Relaxed structures: I4/mmm In(110) on Pm-3m HoMg(100)

5 cells of In(110) on 4 of HoMg(100), with [1-13] along [010]; the film is strained by +1.8% and +0.9% in the plane and −2.3% along its normal. The learned potential PET-MAD placed the film on the substrate, for up to three pairs of terminations. DFT then relaxed up to 6 Å on each side of the interface, with the rest of the substrate held and the rest of the film rigid, and the same atoms of each slab alone.

The strained slab of I4/mmm In(110) alone (In25), relaxed in r2SCAN+rVV10:
25
Lattice="7.5273 0 0 0 7.5273 0 0 0 22.4" pbc="T T F"
In 2.023 1.186 6.423
In 5.034 2.691 6.423
In 0.517 4.197 6.423
In 3.528 5.702 6.423
In 6.539 7.207 6.423
In 4.281 0.432 8.819
In 7.292 1.938 8.819
In 2.776 3.443 8.819
In 5.786 4.949 8.819
In 1.27 6.454 8.819
In 2.023 1.185 11.2
In 5.034 2.691 11.2
In 0.518 4.196 11.2
In 3.529 5.702 11.2
In 6.54 7.207 11.2
In 4.282 0.425 13.482
In 7.293 1.931 13.482
In 2.777 3.436 13.482
In 5.787 4.942 13.482
In 1.271 6.447 13.482
In 2.024 1.183 15.786
In 5.035 2.689 15.786
In 0.519 4.194 15.786
In 3.53 5.7 15.786
In 6.54 7.205 15.786

The interface (Ho16In25Mg16), relaxed in r2SCAN+rVV10:
57
Lattice="7.5273 0 0 0 7.5273 0 0 0 38.4" pbc="T T F"
Ho 3.761 0.002 7.03
Ho 7.524 0.002 7.03
Ho 3.761 3.766 7.03
Ho 7.524 3.766 7.03
Mg 1.881 1.885 8.886
Mg 5.645 1.885 8.886
Mg 1.881 5.649 8.886
Mg 5.645 5.649 8.886
Ho 3.758 0.002 10.803
Ho 7.522 0.002 10.803
Ho 3.758 3.766 10.803
Ho 7.522 3.766 10.803
Mg 1.882 1.882 12.722
Mg 5.646 1.882 12.722
Mg 1.882 5.646 12.722
Mg 5.646 5.646 12.722
Ho 0 0 14.604
Ho 3.764 0 14.604
Ho 0 3.764 14.604
Ho 3.764 3.764 14.604
Mg 1.845 1.916 16.46
Mg 5.659 1.859 16.45
Mg 1.894 5.622 16.463
Mg 5.609 5.674 16.46
Ho 3.711 0.057 18.264
Ho 3.781 3.738 18.27
Ho 7.458 3.797 18.263
Ho 0.015 7.498 18.265
Mg 5.76 1.726 20.234
Mg 1.979 5.54 20.197
Mg 1.697 2.031 20.267
Mg 5.472 5.825 20.26
In 3.545 0.161 21.73
In 3.889 3.626 21.668
In 7.343 3.955 21.676
In 0.125 7.364 21.772
In 1.642 2.091 23.578
In 5.164 5.77 23.671
In 6.467 0.862 24.652
In 2.337 6.834 24.686
In 0.132 4.534 24.806
In 4.194 3.059 24.866
In 3.378 1.149 27.358
In 6.389 2.654 27.358
In 1.873 4.159 27.358
In 4.884 5.665 27.358
In 0.368 7.17 27.358
In 5.637 0.389 29.64
In 1.121 1.894 29.64
In 4.132 3.399 29.64
In 7.143 4.905 29.64
In 2.626 6.41 29.64
In 3.379 1.147 31.944
In 6.39 2.652 31.944
In 1.874 4.157 31.944
In 4.885 5.663 31.944
In 0.368 7.168 31.944
